Relaxed crystal structures

DyRhSn (P-62m), relaxed in PBE:
{"group": "P-62m", "cell": {"a": 7.589, "c": 3.824}, "sites": [["Dy", "3f", 0.5943, 0, 0], ["Sn", "3g", 0.2621, 0, 0.5], ["Rh", "2d", "1/3", "2/3", 0.5], ["Rh", "1a", 0, 0, 0]]}

DyRhSi (Pnma), relaxed in PBE:
{"group": "Pnma", "cell": {"a": 6.908, "b": 4.249, "c": 7.39}, "sites": [["Dy", "4c", -0.0012, 0.25, 0.6893], ["Rh", "4c", 0.1535, 0.25, 0.0698], ["Si", "4c", 0.2968, 0.25, 0.3962]]}

DyRhBe (P63/mmc), relaxed in PBE:
{"group": "P6_3/mmc", "cell": {"a": 3.935, "c": 7.858}, "sites": [["Dy", "2a", 0, 0, 0], ["Rh", "2c", "1/3", "2/3", 0.25], ["Be", "2d", "1/3", "2/3", 0.75]]}

LaDyRh2 (Fm-3m), relaxed in PBE:
{"group": "Fm-3m", "cell": {"a": 7.031}, "sites": [["Dy", "4a", 0, 0, 0], ["La", "4b", 0.5, 0.5, 0.5], ["Rh", "8c", 0.25, 0.25, 0.25]]}

SrDyRh2 (Fm-3m), relaxed in PBE:
{"group": "Fm-3m", "cell": {"a": 7.003}, "sites": [["Dy", "4a", 0, 0, 0], ["Sr", "4b", 0.5, 0.5, 0.5], ["Rh", "8c", 0.25, 0.25, 0.25]]}

SrRh (Pm-3m), relaxed in PBE:
{"group": "Pm-3m", "cell": {"a": 3.613}, "sites": [["Sr", "1a", 0, 0, 0], ["Rh", "1b", 0.5, 0.5, 0.5]]}

LiDy3Rh3 (R-3), relaxed in PBE:
{"group": "R-3", "cell": {"a": 12.839, "c": 5.78}, "sites": [["Dy", "18f", 0.2339, 0.1895, 0.3122], ["Rh", "18f", 0.0479, 0.2418, 0.1808], ["Li", "3a", 0, 0, 0], ["Li", "3b", 0, 0, 0.5]]}

Dy3MgRh3 (R-3), relaxed in PBE:
{"group": "R-3", "cell": {"a": 12.905, "c": 5.857}, "sites": [["Dy", "18f", 0.2419, 0.1941, 0.3204], ["Rh", "18f", 0.0477, 0.2342, 0.1787], ["Mg", "3a", 0, 0, 0], ["Mg", "3b", 0, 0, 0.5]]}

DyRh2Si2 (I4/mmm), relaxed in PBE:
{"group": "I4/mmm", "cell": {"a": 4.057, "c": 9.985}, "sites": [["Dy", "2a", 0, 0, 0], ["Rh", "4d", 0, 0.5, 0.25], ["Si", "4e", 0, 0, 0.3783]]}

DyRh2Be2 (P-3m1), relaxed in PBE:
{"group": "P-3m1", "cell": {"a": 3.83, "c": 6.263}, "sites": [["Dy", "1a", 0, 0, 0], ["Rh", "2d", "1/3", "2/3", 0.3316], ["Be", "2d", "1/3", "2/3", 0.6913]]}

PrDyRh2 (Fm-3m), relaxed in PBE:
{"group": "Fm-3m", "cell": {"a": 7.008}, "sites": [["Dy", "4a", 0, 0, 0], ["Pr", "4b", 0.5, 0.5, 0.5], ["Rh", "8c", 0.25, 0.25, 0.25]]}
